Relaxed structures: GaN/Al0.4375Ga0.5625N on GaN(0001)

Each layer is strained to the substrate's lattice, and an alloy is one quasirandom cell.

A superlattice of the two layers (Al11Ga37N48), relaxed in r2SCAN:
96
Lattice="6.364 0 0 -3.182 5.5114 0 0 0 30.7474" pbc="T T T"
N 3.178 1.838 0.602
N 0.003 1.839 0.661
N -1.59 4.593 0.656
N 1.591 4.59 0.659
Ga 1.598 0.922 1.282
Ga 4.765 0.923 1.274
Ga 0 3.675 1.292
Ga 3.182 3.666 1.279
N 1.594 0.919 3.239
N 4.77 0.92 3.234
N -0.001 3.674 3.245
N 3.182 3.671 3.237
Ga -0.001 1.835 3.872
Ga 3.182 1.837 3.879
Ga -1.592 4.593 3.875
Ga 1.592 4.594 3.872
N -0.001 1.836 5.83
N 3.182 1.836 5.835
N -1.592 4.593 5.832
N 1.591 4.593 5.83
Ga 1.59 0.918 6.467
Ga 4.773 0.918 6.467
Ga 0 3.673 6.464
Ga 3.181 3.674 6.467
N 1.59 0.918 8.425
N 4.772 0.918 8.425
N 0 3.673 8.423
N 3.181 3.673 8.425
Ga -0.001 1.837 9.06
Ga 3.182 1.836 9.06
Ga -1.591 4.592 9.058
Ga 1.59 4.592 9.061
N -0.001 1.837 11.018
N 3.182 1.836 11.018
N -1.591 4.592 11.014
N 1.59 4.592 11.018
Ga 1.59 0.916 11.649
Ga 3.182 3.674 11.649
Ga 4.773 0.918 11.654
Ga -0.002 3.674 11.652
N 1.59 0.915 13.605
N 4.773 0.918 13.615
N -0.003 3.674 13.609
N 3.183 3.675 13.605
Ga 0.002 1.837 14.247
Ga 3.178 1.838 14.241
Ga 1.591 4.589 14.245
Ga -1.593 4.593 14.252
N 0.035 1.855 16.208
N 3.145 1.857 16.196
N -1.594 4.593 16.222
N 1.592 4.552 16.205
Al 1.594 0.918 16.788
Ga 4.767 0.919 16.794
Al -0.001 3.675 16.778
Al 3.182 3.67 16.785
N 1.63 0.937 18.683
N 4.735 0.937 18.745
N 3.182 3.631 18.678
N 0 3.677 18.664
Ga 0.008 1.84 19.312
Al 3.174 1.843 19.321
Ga -1.594 4.592 19.31
Ga 1.594 4.583 19.324
N 3.176 1.88 21.226
N 0.004 1.841 21.255
N -1.626 4.574 21.264
N 1.623 4.57 21.283
Ga 1.594 0.918 21.879
Ga 4.767 0.924 21.869
Ga -0.006 3.676 21.889
Al 3.185 3.671 21.866
N 1.558 0.897 23.838
N 4.808 0.942 23.823
N -0.036 3.656 23.847
N 3.224 3.695 23.76
Al 0.006 1.839 24.421
Ga 3.181 1.847 24.414
Al -1.596 4.592 24.42
Ga 1.601 4.588 24.412
N 0.038 1.856 26.314
N -1.595 4.594 26.326
N 3.149 1.862 26.359
N 1.599 4.553 26.364
Al 1.59 0.917 26.919
Ga 4.778 0.924 26.936
Al -0.004 3.673 26.908
Al 3.19 3.676 26.935
N 1.626 0.937 28.816
N 3.187 3.635 28.826
N -0.002 3.674 28.796
N 4.741 0.94 28.881
Al 3.176 1.841 29.45
Ga 0.009 1.841 29.458
Ga -1.589 4.594 29.451
Ga 1.592 4.585 29.455
